Relaxed structures from a DFT study of these cases:
- tetrakis(dimethylamido)hafnium adsorbed on a full inhibitor layer of 1,2,4-triazole (bound by triazole + OH* → C2H2N3* + H2O; 4.2 per nm²) on amorphous HfO2 with 6.7 OH per nm²
- the reaction Hf(NMe2)4 → HfC8H24N4(H)* (in which the surface's O-H bond parts, with what it took from the surface in brackets; Hf(NMe2)4 = tetrakis(dimethylamido)hafnium) at a full inhibitor layer of 1,2,4-triazole (bound by triazole + OH* → C2H2N3* + H2O; 4.2 per nm²) on amorphous HfO2 with 6.7 OH per nm²
- the reaction [C2H2N3]* + Hf(NMe2)4 → NMe2* + [C2H2N3]Hf(NMe2)3* (Hf(NMe2)4 = tetrakis(dimethylamido)hafnium) at a full inhibitor layer of 1,2,4-triazole (bound by triazole + OH* → C2H2N3* + H2O; 4.2 per nm²) on amorphous HfO2 with 6.7 OH per nm²
- the reaction O-H* + Hf(NMe2)4 → O-Hf(NMe2)3* + HNMe2 (Hf(NMe2)4 = tetrakis(dimethylamido)hafnium) at a full inhibitor layer of 1,2,4-triazole (bound by triazole + OH* → C2H2N3* + H2O; 4.2 per nm²) on amorphous HfO2 with 6.7 OH per nm²
- tetrakis(dimethylamido)hafnium adsorbed on a full inhibitor layer of 1,2,4-triazole (bound by triazole + OH* → C2H2N3* + H2O; 4.2 per nm²), less one molecule per cell, on amorphous HfO2 with 6.7 OH per nm²
- the reaction O-H* + Hf(NMe2)4 → O-Hf(NMe2)3* + HNMe2 (Hf(NMe2)4 = tetrakis(dimethylamido)hafnium) at a full inhibitor layer of 1,2,4-triazole (bound by triazole + OH* → C2H2N3* + H2O; 4.2 per nm²), less one molecule per cell, on amorphous HfO2 with 6.7 OH per nm²
- the reaction [C2H2N3]* + Hf(NMe2)4 → NMe2* + [C2H2N3]Hf(NMe2)3* (Hf(NMe2)4 = tetrakis(dimethylamido)hafnium) at a full inhibitor layer of 1,2,4-triazole (bound by triazole + OH* → C2H2N3* + H2O; 4.2 per nm²), less one molecule per cell, on amorphous HfO2 with 6.7 OH per nm²
- the reaction Hf(NMe2)4 → HfC8H24N4(H)* (in which the surface's O-H bond parts, with what it took from the surface in brackets; Hf(NMe2)4 = tetrakis(dimethylamido)hafnium) at a full inhibitor layer of 1,2,4-triazole (bound by triazole + OH* → C2H2N3* + H2O; 4.2 per nm²), less one molecule per cell, on amorphous HfO2 with 6.7 OH per nm²

They can include metastable forms and reference structures, such as a clean host or a free molecule. Learned potentials proposed many of the starting structures, and made any amorphous part.

A slab (C18H43Hf29N19O58), relaxed in r2SCAN+rVV10 with the first 49 atoms held:
167
Lattice="11.0452 0 0 -0.3012 10.8186 0 0 0 32.5" pbc="T T F"
H 3.936 6.808 6
O 4.147 7.473 6.655
H 0.503 1.544 7.021
H 2.618 3.776 7.005
O 1.034 0.885 7.479
O 1.971 3.436 7.627
H 6.892 8.544 7.691
O 1.544 9.102 7.869
O 9.528 8.735 8.066
Hf 3.057 7.979 8.209
H 4.377 10.627 8.22
O 2.018 6.307 8.3
O 4.565 9.685 8.312
O 6.901 8.257 8.61
Hf -0.088 9.996 8.559
O 10.165 4.413 8.75
Hf 2.333 1.742 8.914
O 4.261 1.958 8.916
Hf 1.026 4.792 8.981
H 6.879 6.044 8.958
O 9.872 0.572 9.287
O 6.962 5.309 9.578
O 7.571 2.533 9.751
Hf 8.725 8.243 9.782
O 1.72 0.124 9.932
Hf 5.617 9.168 10.042
O 1.548 3.061 10.13
Hf 8.717 4.309 10.109
O 3.958 7.954 10.117
Hf 5.618 2.347 10.356
O 9.403 6.454 10.389
O 10.53 9.066 10.431
O 5.564 0.263 10.567
Hf 8.797 1.012 10.78
O 7.66 9.826 10.836
O 0.983 5.385 10.872
O 5.046 4.194 10.951
O 6.887 7.56 10.973
O 9.74 2.813 11.216
Hf 6.206 5.764 11.69
O 1.466 8.172 11.661
Hf 0.733 10.249 11.7
Hf -0.152 6.857 11.828
Hf 0.517 3.438 11.92
O 7.726 4.499 11.956
O 4.279 2.079 12.061
O 6.846 1.814 12.203
Hf 3.387 7.977 12.179
O 5.192 9.052 12.168
O 10.007 0.173 12.214
O 1.044 1.475 12.327
O 4.172 6.128 12.361
O 10.318 5.047 12.63
O 2.84 10.209 12.565
Hf 5.123 0.292 12.69
Hf 3.987 3.934 12.767
O 9.362 8.102 12.777
Hf 7.342 8.717 12.792
O 2.078 4.07 13.191
Hf 7.576 3.128 13.531
O 6.73 6.884 13.465
O 5.818 4.38 13.585
O 6.647 10.477 13.611
O 0.442 9.891 13.695
Hf 10.801 1.04 13.939
O 0.374 6.896 13.927
O -0.003 3.11 14.073
O 8.883 1.72 14.16
O 2.959 8.181 14.232
H 5.787 4.744 14.528
O 8.326 4.766 14.614
O 4.361 0.291 14.681
O 3.901 3.003 14.672
Hf 10.329 5.087 14.659
Hf 10.105 8.561 14.711
Hf 2.225 10.084 14.727
O 7.905 8.69 14.908
O 1.621 1.166 15.04
O 6.6 2.087 15.052
Hf 7.928 0.252 15.249
Hf 1.884 3.203 15.151
Hf 7.511 6.553 15.304
O 9.595 10.483 15.283
Hf 1.854 6.915 15.428
O 3.561 5.883 15.527
O 1.077 5.028 15.628
O 9.52 6.785 15.669
O 0.864 8.67 15.828
Hf 4.901 1.751 15.994
O 6.16 5.213 15.994
O 6.396 0.155 16.611
N 10.045 3.69 16.567
N 0.043 2.797 16.718
C 8.944 3.006 16.84
H 7.96 3.445 16.782
O 3.275 3.314 16.941
C 10.522 1.646 17.047
Hf 4.518 5.25 17.038
N 2.613 10.325 16.993
N 9.171 1.706 17.115
H 0.046 0.744 17.196
N 6.802 7.416 17.309
H 5.9 10.371 17.338
N 3.775 0.455 17.476
N 1.894 6.744 17.714
H 2.932 3.112 17.826
N 5.557 7.098 17.814
H 8.132 8.986 17.788
N 5.757 2.563 18.021
C 7.178 8.507 17.962
H 1.085 9.232 17.955
C 1.879 9.946 18.037
N 2.897 6.071 18.373
H -0.028 7.341 18.369
N 5.422 3.794 18.544
C 0.913 6.866 18.61
H 9.955 9.708 18.648
C 5.283 8.05 18.712
C 3.519 0.567 18.774
H 6.98 1.022 18.82
N 6.265 8.952 18.838
C 6.552 2.003 18.943
N 2.224 10.577 19.164
H 4.358 8.081 19.27
H 10.762 0.404 19.408
H 4.041 1.237 19.437
H 1.159 2.018 19.399
C 2.437 5.865 19.612
C 10.02 10.244 19.622
C 6.049 3.868 19.72
H 2.517 3.081 19.825
N 1.206 6.338 19.802
H 8.983 10.428 19.948
N 6.752 2.773 20.015
C 1.632 2.54 20.235
H 9.81 7.661 20.345
H 5.981 4.74 20.355
H 3.022 5.365 20.369
H 0.936 3.328 20.565
N -0.262 9.531 20.608
C 10.049 8.4 21.128
N 1.995 1.644 21.294
H 5.181 9.618 21.281
Hf 1.416 10.405 21.459
H 9.093 8.715 21.576
H 4.619 0.285 21.699
H 3.952 7.413 21.663
N 3.142 9.362 21.836
H 10.629 7.879 21.89
C 4.416 10.042 21.95
H 3.44 2.93 22.163
H 2.257 7.492 22.179
C 3.227 7.989 22.266
C 2.517 2.383 22.427
H 10.146 0.074 22.808
H 1.796 3.125 22.804
H 4.819 9.987 22.974
H 2.76 1.711 23.252
H 3.56 7.904 23.313
N 0.735 10.313 23.397
C 10.421 10.704 23.717
H 10.693 0.803 24.326
H 9.897 9.922 24.289
H 2.515 9.789 24.37
C 1.486 10.064 24.606
H 1.042 9.252 25.203
H 1.817 0.133 25.26

A slab (C18H43Hf29N19O58), relaxed in r2SCAN+rVV10 with the first 49 atoms held:
167
Lattice="11.0452 0 0 -0.3012 10.8186 0 0 0 32.5" pbc="T T F"
H 3.936 6.808 6
O 4.147 7.473 6.655
H 0.503 1.544 7.021
H 2.618 3.776 7.005
O 1.034 0.885 7.479
O 1.971 3.436 7.627
H 6.892 8.544 7.691
O 1.544 9.102 7.869
O 9.528 8.735 8.066
Hf 3.057 7.979 8.209
H 4.377 10.627 8.22
O 2.018 6.307 8.3
O 4.565 9.685 8.312
O 6.901 8.257 8.61
Hf -0.088 9.996 8.559
O 10.165 4.413 8.75
Hf 2.333 1.742 8.914
O 4.261 1.958 8.916
Hf 1.026 4.792 8.981
H 6.879 6.044 8.958
O 9.872 0.572 9.287
O 6.962 5.309 9.578
O 7.571 2.533 9.751
Hf 8.725 8.243 9.782
O 1.72 0.124 9.932
Hf 5.617 9.168 10.042
O 1.548 3.061 10.13
Hf 8.717 4.309 10.109
O 3.958 7.954 10.117
Hf 5.618 2.347 10.356
O 9.403 6.454 10.389
O 10.53 9.066 10.431
O 5.564 0.263 10.567
Hf 8.797 1.012 10.78
O 7.66 9.826 10.836
O 0.983 5.385 10.872
O 5.046 4.194 10.951
O 6.887 7.56 10.973
O 9.74 2.813 11.216
Hf 6.206 5.764 11.69
O 1.466 8.172 11.661
Hf 0.733 10.249 11.7
Hf -0.152 6.857 11.828
Hf 0.517 3.438 11.92
O 7.726 4.499 11.956
O 4.279 2.079 12.061
O 6.846 1.814 12.203
Hf 3.387 7.977 12.179
O 5.192 9.052 12.168
O 10.007 0.171 12.214
O 1.044 1.474 12.321
O 4.172 6.128 12.363
O 10.314 5.048 12.629
O 2.843 10.21 12.566
Hf 5.118 0.291 12.691
Hf 3.986 3.934 12.763
O 9.36 8.104 12.776
Hf 7.34 8.716 12.794
O 2.078 4.08 13.187
Hf 7.578 3.125 13.528
O 6.73 6.881 13.472
O 5.818 4.38 13.585
O 6.645 10.476 13.614
O 0.446 9.889 13.697
Hf 10.803 1.037 13.936
O 0.371 6.898 13.924
O 0 3.109 14.056
O 8.886 1.719 14.162
O 2.96 8.183 14.234
H 5.777 4.735 14.526
O 8.317 4.765 14.621
O 4.362 0.3 14.682
O 3.9 3.012 14.666
Hf 10.321 5.081 14.657
Hf 10.103 8.562 14.709
Hf 2.227 10.092 14.744
O 7.904 8.686 14.911
O 1.625 1.169 15.022
O 6.603 2.09 15.044
Hf 1.881 3.204 15.141
Hf 7.927 0.253 15.25
Hf 7.504 6.548 15.313
O 9.595 10.481 15.283
Hf 1.847 6.921 15.417
O 1.069 5.027 15.63
O 3.553 5.897 15.56
O 9.516 6.783 15.666
O 0.864 8.671 15.838
Hf 4.903 1.765 15.993
O 6.153 5.202 16.024
N 10.04 3.636 16.506
O 6.401 0.184 16.62
N 0.041 2.756 16.689
H 7.958 3.397 16.736
C 8.942 2.962 16.808
O 3.261 3.317 16.927
N 2.61 10.382 17.006
C 10.526 1.618 17.075
N 9.174 1.676 17.136
Hf 4.512 5.247 17.059
H 0.058 0.73 17.281
N 6.769 7.433 17.306
H 5.899 10.414 17.359
N 3.787 0.5 17.48
N 1.865 6.759 17.706
H 2.925 3.093 17.805
N 5.525 7.113 17.809
H 8.091 9.01 17.783
N 5.752 2.627 18.027
C 7.136 8.531 17.954
H 1.1 9.298 17.988
C 1.903 10.001 18.076
H 9.481 5.608 18.253
H -0.02 7.513 18.321
N 2.813 6.038 18.393
N 5.297 3.786 18.628
C 0.889 6.989 18.576
C 5.241 8.072 18.695
C 3.558 0.589 18.794
H 7.032 1.111 18.781
N 6.216 8.98 18.818
H 8.118 4.727 18.948
C 6.524 2.044 18.956
H -0.078 3.598 19.158
C 8.925 5.438 19.194
H 4.31 8.102 19.242
N 2.278 10.602 19.208
H 4.123 1.24 19.444
H 8.457 6.386 19.48
C 2.341 5.904 19.633
H 9.486 2.898 19.849
N 1.146 6.49 19.792
C 5.833 3.793 19.851
H 10.53 9.739 19.948
C 10.286 3.631 20.027
N 6.591 2.725 20.103
N 9.761 4.955 20.26
H 2.858 5.383 20.423
H 5.671 4.603 20.55
H 0.869 8.935 20.703
H 8.25 9.149 20.703
H 10.852 3.287 20.899
C -0.155 9.26 20.88
N 10.037 8.171 21.289
C 8.702 8.662 21.581
H -0.114 10.062 21.633
Hf 10.563 6.214 21.664
H 8.047 7.846 21.891
H 2.325 7.506 22.094
H 7.964 4.387 22.165
H 8.71 9.411 22.388
H 3.38 6.153 22.552
N 1.288 5.761 22.653
C 2.417 6.653 22.773
C 8.059 4.888 23.129
N 9.232 5.73 23.142
H 7.138 5.467 23.319
H 2.278 4.022 23.358
H 0.513 4.019 23.532
C 1.401 4.653 23.579
H 2.516 7.059 23.792
H 8.104 4.115 23.912
C 9.412 6.359 24.436
H 10.311 6.985 24.443
H 1.509 4.995 24.62
H 8.559 7.004 24.702
H 9.521 5.616 25.241

A slab (C18H43Hf29N19O58), relaxed in r2SCAN+rVV10 with the first 49 atoms held:
167
Lattice="11.0452 0 0 -0.3012 10.8186 0 0 0 32.5" pbc="T T F"
H 3.936 6.808 6
O 4.147 7.473 6.655
H 0.503 1.544 7.021
H 2.618 3.776 7.005
O 1.034 0.885 7.479
O 1.971 3.436 7.627
H 6.892 8.544 7.691
O 1.544 9.102 7.869
O 9.528 8.735 8.066
Hf 3.057 7.979 8.209
H 4.377 10.627 8.22
O 2.018 6.307 8.3
O 4.565 9.685 8.312
O 6.901 8.257 8.61
Hf -0.088 9.996 8.559
O 10.165 4.413 8.75
Hf 2.333 1.742 8.914
O 4.261 1.958 8.916
Hf 1.026 4.792 8.981
H 6.879 6.044 8.958
O 9.872 0.572 9.287
O 6.962 5.309 9.578
O 7.571 2.533 9.751
Hf 8.725 8.243 9.782
O 1.72 0.124 9.932
Hf 5.617 9.168 10.042
O 1.548 3.061 10.13
Hf 8.717 4.309 10.109
O 3.958 7.954 10.117
Hf 5.618 2.347 10.356
O 9.403 6.454 10.389
O 10.53 9.066 10.431
O 5.564 0.263 10.567
Hf 8.797 1.012 10.78
O 7.66 9.826 10.836
O 0.983 5.385 10.872
O 5.046 4.194 10.951
O 6.887 7.56 10.973
O 9.74 2.813 11.216
Hf 6.206 5.764 11.69
O 1.466 8.172 11.661
Hf 0.733 10.249 11.7
Hf -0.152 6.857 11.828
Hf 0.517 3.438 11.92
O 7.726 4.499 11.956
O 4.279 2.079 12.061
O 6.846 1.814 12.203
Hf 3.387 7.977 12.179
O 5.192 9.052 12.168
O 10.009 0.173 12.212
O 1.044 1.475 12.327
O 4.171 6.128 12.361
O 10.318 5.046 12.631
O 2.841 10.209 12.566
Hf 5.124 0.293 12.691
Hf 3.986 3.933 12.766
O 9.363 8.102 12.776
Hf 7.343 8.717 12.793
O 2.078 4.07 13.19
Hf 7.577 3.129 13.53
O 6.73 6.882 13.465
O 5.818 4.381 13.585
O 6.647 10.476 13.614
O 0.442 9.891 13.694
Hf 10.802 1.039 13.939
O 0.375 6.895 13.926
O -0.002 3.108 14.076
O 8.884 1.721 14.158
O 2.966 8.181 14.232
H 5.786 4.743 14.527
O 8.327 4.764 14.616
O 4.361 0.293 14.681
O 3.901 3.003 14.669
Hf 10.329 5.086 14.66
Hf 10.106 8.56 14.711
Hf 2.226 10.083 14.726
O 7.907 8.686 14.906
O 1.621 1.165 15.04
O 6.601 2.09 15.051
Hf 1.885 3.202 15.15
Hf 7.928 0.257 15.251
Hf 7.512 6.553 15.303
O 9.594 10.483 15.282
Hf 1.857 6.914 15.424
O 3.563 5.88 15.524
O 1.079 5.026 15.627
O 9.522 6.784 15.668
O 0.865 8.668 15.826
Hf 4.901 1.753 15.994
O 6.164 5.213 16
O 6.396 0.161 16.612
N 10.047 3.688 16.571
N 0.045 2.796 16.726
C 8.945 3.002 16.84
H 7.96 3.441 16.777
O 3.279 3.308 16.939
Hf 4.52 5.253 17.038
N 2.615 10.322 16.99
C 10.523 1.644 17.052
N 9.172 1.703 17.115
H 0.048 0.741 17.202
N 6.793 7.426 17.301
H 5.903 10.383 17.345
N 3.777 0.452 17.472
N 1.889 6.738 17.706
H 2.938 3.104 17.824
N 5.549 7.107 17.808
H 8.118 9.004 17.772
C 7.166 8.521 17.95
N 5.756 2.569 18.021
H 1.107 9.208 17.962
C 1.896 9.928 18.039
H -0.051 7.3 18.341
N 2.889 6.063 18.366
N 5.411 3.795 18.551
C 0.892 6.831 18.588
C 5.273 8.061 18.705
H 9.983 9.657 18.701
C 3.538 0.55 18.774
H 6.987 1.032 18.817
N 6.253 8.966 18.825
C 6.551 2.009 18.945
N 2.253 10.55 19.168
H 4.348 8.093 19.267
H 10.839 0.358 19.419
H 4.065 1.215 19.439
H 1.227 2.016 19.519
C 2.411 5.826 19.593
C 6.031 3.865 19.731
C 10.077 10.214 19.661
N 1.172 6.281 19.773
H 2.61 3.052 19.94
N 6.74 2.773 20.023
H 9.049 10.428 20
H 2.991 5.318 20.349
C 1.735 2.501 20.358
H 5.953 4.733 20.372
H 9.852 7.639 20.395
N -0.206 9.503 20.648
H 1.056 3.276 20.746
C 10.1 8.377 21.176
H 5.288 9.447 21.315
N 2.131 1.558 21.364
Hf 1.508 10.324 21.477
H 4.006 7.277 21.612
H 9.149 8.701 21.63
H 4.739 0.137 21.677
N 3.225 9.238 21.793
H 10.681 7.855 21.936
C 4.507 9.896 21.948
H 2.302 7.381 22.102
H 3.614 2.803 22.227
C 3.279 7.86 22.209
C 2.705 2.24 22.507
H 9.969 10.782 22.92
H 2.001 2.957 22.958
H 4.868 9.847 22.989
H 2.989 1.525 23.283
H 3.594 7.759 23.261
N 0.877 10.192 23.431
C 10.575 10.571 23.805
H 2.692 9.658 24.329
H 10.866 0.653 24.441
H 10.07 9.772 24.373
C 1.67 9.922 24.606
H 1.254 9.093 25.202
H 1.718 10.796 25.278

A slab (C10H19Hf28N15O58), relaxed in r2SCAN+rVV10 with the first 49 atoms held:
130
Lattice="11.0452 0 0 -0.3012 10.8186 0 0 0 27.5" pbc="T T F"
H 3.936 6.808 6
O 4.147 7.473 6.655
H 0.503 1.544 7.021
H 2.618 3.776 7.005
O 1.034 0.885 7.479
O 1.971 3.436 7.627
H 6.892 8.544 7.691
O 1.544 9.102 7.869
O 9.528 8.735 8.066
Hf 3.057 7.979 8.209
H 4.377 10.627 8.22
O 2.018 6.307 8.3
O 4.565 9.685 8.312
O 6.901 8.257 8.61
Hf -0.088 9.996 8.559
O 10.165 4.413 8.75
Hf 2.333 1.742 8.914
O 4.261 1.958 8.916
Hf 1.026 4.792 8.981
H 6.879 6.044 8.958
O 9.872 0.572 9.287
O 6.962 5.309 9.578
O 7.571 2.533 9.751
Hf 8.725 8.243 9.782
O 1.72 0.124 9.932
Hf 5.617 9.168 10.042
O 1.548 3.061 10.13
Hf 8.717 4.309 10.109
O 3.958 7.954 10.117
Hf 5.618 2.347 10.356
O 9.403 6.454 10.389
O 10.53 9.066 10.431
O 5.564 0.263 10.567
Hf 8.797 1.012 10.78
O 7.66 9.826 10.836
O 0.983 5.385 10.872
O 5.046 4.194 10.951
O 6.887 7.56 10.973
O 9.74 2.813 11.215
Hf 6.206 5.764 11.69
O 1.466 8.172 11.661
Hf 0.733 10.249 11.7
Hf -0.152 6.857 11.828
Hf 0.517 3.438 11.92
O 7.726 4.499 11.956
O 4.279 2.079 12.061
O 6.846 1.814 12.203
Hf 3.387 7.977 12.179
O 5.192 9.052 12.168
O 10.005 0.171 12.216
O 1.042 1.474 12.326
O 4.171 6.128 12.361
O 10.318 5.046 12.63
O 2.84 10.21 12.563
Hf 5.115 0.29 12.691
Hf 3.986 3.934 12.765
O 9.362 8.103 12.777
Hf 7.342 8.72 12.79
O 2.077 4.07 13.188
Hf 7.573 3.126 13.531
O 6.731 6.885 13.464
O 5.818 4.382 13.583
O 6.643 10.477 13.612
O 0.444 9.891 13.698
Hf 10.8 1.038 13.94
O 0.374 6.897 13.923
O -0.003 3.107 14.073
O 8.883 1.72 14.164
O 2.962 8.185 14.232
H 5.786 4.747 14.524
O 8.325 4.766 14.615
O 4.359 0.292 14.682
O 3.899 3.003 14.668
Hf 10.328 5.083 14.659
Hf 10.107 8.565 14.71
Hf 2.223 10.087 14.745
O 7.907 8.692 14.906
O 1.619 1.167 15.038
O 6.599 2.087 15.051
Hf 1.883 3.201 15.147
Hf 7.924 0.252 15.248
Hf 7.515 6.554 15.299
O 9.595 10.486 15.291
Hf 1.853 6.916 15.414
O 3.561 5.883 15.513
O 1.078 5.026 15.62
O 9.523 6.786 15.668
O 0.864 8.665 15.833
Hf 4.895 1.752 15.996
O 6.161 5.22 15.994
O 6.394 0.163 16.615
N 10.051 3.681 16.557
N 0.052 2.796 16.738
C 8.951 2.999 16.838
H 7.966 3.433 16.762
O 3.28 3.325 16.933
Hf 4.517 5.262 17.028
N 2.618 10.335 17.005
N 9.18 1.708 17.148
C 10.532 1.651 17.096
H 0.061 0.758 17.287
N 6.803 7.426 17.307
H 5.897 10.387 17.349
N 3.762 0.483 17.479
N 1.873 6.701 17.699
H 2.941 3.103 17.811
N 5.549 7.117 17.791
H 8.132 8.991 17.803
N 5.76 2.584 18.016
C 7.175 8.515 17.968
H 1.187 9.153 17.998
C 1.951 9.899 18.082
H -0.101 7.189 18.275
N 2.872 6.045 18.376
N 5.422 3.815 18.538
C 0.847 6.748 18.55
C 5.266 8.071 18.684
C 3.553 0.537 18.799
H 7.026 1.07 18.794
N 6.251 8.966 18.829
C 6.588 2.045 18.921
H 4.329 8.106 19.22
N 2.32 10.496 19.217
H 4.101 1.204 19.446
C 2.363 5.772 19.584
C 6.083 3.91 19.694
N 1.107 6.189 19.735
N 6.809 2.829 19.98
H 6.023 4.789 20.321
H 2.935 5.263 20.348

A slab (C18H43Hf29N19O58), relaxed in r2SCAN+rVV10 with the first 49 atoms held:
167
Lattice="11.0452 0 0 -0.3012 10.8186 0 0 0 32.5" pbc="T T F"
H 3.936 6.808 6
O 4.147 7.473 6.655
H 0.503 1.544 7.021
H 2.618 3.776 7.005
O 1.034 0.885 7.479
O 1.971 3.436 7.627
H 6.892 8.544 7.691
O 1.544 9.102 7.869
O 9.528 8.735 8.066
Hf 3.057 7.979 8.209
H 4.377 10.627 8.22
O 2.018 6.307 8.3
O 4.565 9.685 8.312
O 6.901 8.257 8.61
Hf -0.088 9.996 8.559
O 10.165 4.413 8.75
Hf 2.333 1.742 8.914
O 4.261 1.958 8.916
Hf 1.026 4.792 8.981
H 6.879 6.044 8.958
O 9.872 0.572 9.287
O 6.962 5.309 9.578
O 7.571 2.533 9.751
Hf 8.725 8.243 9.782
O 1.72 0.124 9.932
Hf 5.617 9.168 10.042
O 1.548 3.061 10.13
Hf 8.717 4.309 10.109
O 3.958 7.954 10.117
Hf 5.618 2.347 10.356
O 9.403 6.454 10.389
O 10.53 9.066 10.431
O 5.564 0.263 10.567
Hf 8.797 1.012 10.78
O 7.66 9.826 10.836
O 0.983 5.385 10.872
O 5.046 4.194 10.951
O 6.887 7.56 10.973
O 9.74 2.813 11.216
Hf 6.206 5.764 11.69
O 1.466 8.172 11.661
Hf 0.733 10.249 11.7
Hf -0.152 6.857 11.828
Hf 0.517 3.438 11.92
O 7.726 4.499 11.956
O 4.279 2.079 12.061
O 6.846 1.814 12.203
Hf 3.387 7.977 12.179
O 5.192 9.052 12.168
O 9.985 0.153 12.202
O 1.011 1.474 12.301
O 4.158 6.109 12.344
O 10.318 5.043 12.609
O 2.838 10.189 12.56
Hf 5.116 0.288 12.7
Hf 4.021 3.991 12.681
O 9.353 8.081 12.76
Hf 7.336 8.711 12.779
O 2.174 3.88 13.364
O 6.693 6.867 13.445
Hf 7.441 3.136 13.592
O 6.633 10.459 13.6
O 5.651 4.165 13.695
O 0.427 9.881 13.667
Hf 10.747 1.047 13.908
O 0.388 6.862 13.909
O -0.067 3.117 14.049
O 8.828 1.718 14.157
O 2.987 8.139 14.239
O 8.27 4.782 14.617
Hf 10.291 5.083 14.639
O 4.322 0.302 14.677
Hf 10.13 8.54 14.686
Hf 2.181 10.068 14.736
O 7.893 8.681 14.884
O 1.535 1.144 15.004
O 6.585 1.969 15.139
Hf 7.938 0.2 15.242
Hf 1.775 3.159 15.28
H 5.681 4.906 15.266
Hf 7.503 6.587 15.289
O 9.603 10.464 15.265
Hf 1.908 6.867 15.459
O 9.515 6.785 15.639
O 0.999 5.025 15.691
O 0.86 8.657 15.771
O 3.497 5.779 15.893
O 3.632 2.931 15.967
O 6.051 5.376 16.051
Hf 4.987 1.509 16.197
N 9.963 3.675 16.56
N -0.039 2.783 16.73
O 6.185 10.71 16.677
C 8.864 2.985 16.813
H 7.88 3.423 16.752
N 2.465 10.372 16.996
C 10.438 1.627 17.051
N 9.092 1.684 17.088
H 5.896 9.873 17.052
H 11.013 0.734 17.223
N 7.112 7.358 17.399
N 3.84 0.176 17.566
Hf 4.47 5.521 17.577
N 2.038 7.132 17.664
H 8.731 8.686 17.728
H 0.694 9.616 17.858
N 3.311 7.547 18.019
C 1.629 10.127 18.011
N 5.841 2.454 18.075
C 7.878 8.166 18.142
N 6.153 6.885 18.262
N 5.832 3.795 18.369
H 0.278 6.822 18.782
C 1.32 7.109 18.767
C 3.582 0.232 18.874
H 1.053 4.404 18.878
H 6.903 0.843 18.964
C 6.676 1.898 18.973
O 3.4 4.96 19.075
H 9.813 4.265 19.249
N 2.096 10.53 19.195
C 3.225 7.771 19.33
H 0.157 2.144 19.42
H 1.917 2.388 19.447
C 6.654 3.928 19.41
C 6.427 7.44 19.445
N 7.494 8.25 19.416
H 4.277 0.661 19.576
N 7.2 2.776 19.82
N 0.816 4.135 19.831
C 0.977 2.675 19.914
H 6.845 4.881 19.877
N 2.03 7.468 19.853
H 4.051 8.132 19.914
C 10.464 4.514 20.095
H 4.068 2.682 20.208
H 10.393 5.577 20.33
H 5.824 7.212 20.318
H 1.006 2.37 20.959
H 10.104 3.963 20.961
Hf 2.71 5.289 21.05
C 4.009 2.486 21.281
H 3.466 1.539 21.435
H 5.034 2.342 21.655
N 4.294 6.464 21.809
N 3.352 3.586 21.943
H 5.641 4.851 21.997
H 3.236 8.286 21.985
H 1.138 7.934 22.133
H 5 8.448 22.121
H 6.392 6.45 22.19
N 1.189 5.84 22.365
C 5.481 5.857 22.387
C 4.137 7.797 22.359
H 10.622 7.204 22.519
C 0.663 7.145 22.71
H 0.761 3.824 22.836
H 10.421 4.921 22.971
C 0.464 4.836 23.12
C 3.385 3.418 23.383
H 5.407 5.782 23.484
H 4.063 7.778 23.457
H 2.801 2.542 23.704
H 4.415 3.269 23.735
H 0.802 7.366 23.78
H 2.982 4.298 23.886
H 0.636 4.938 24.204
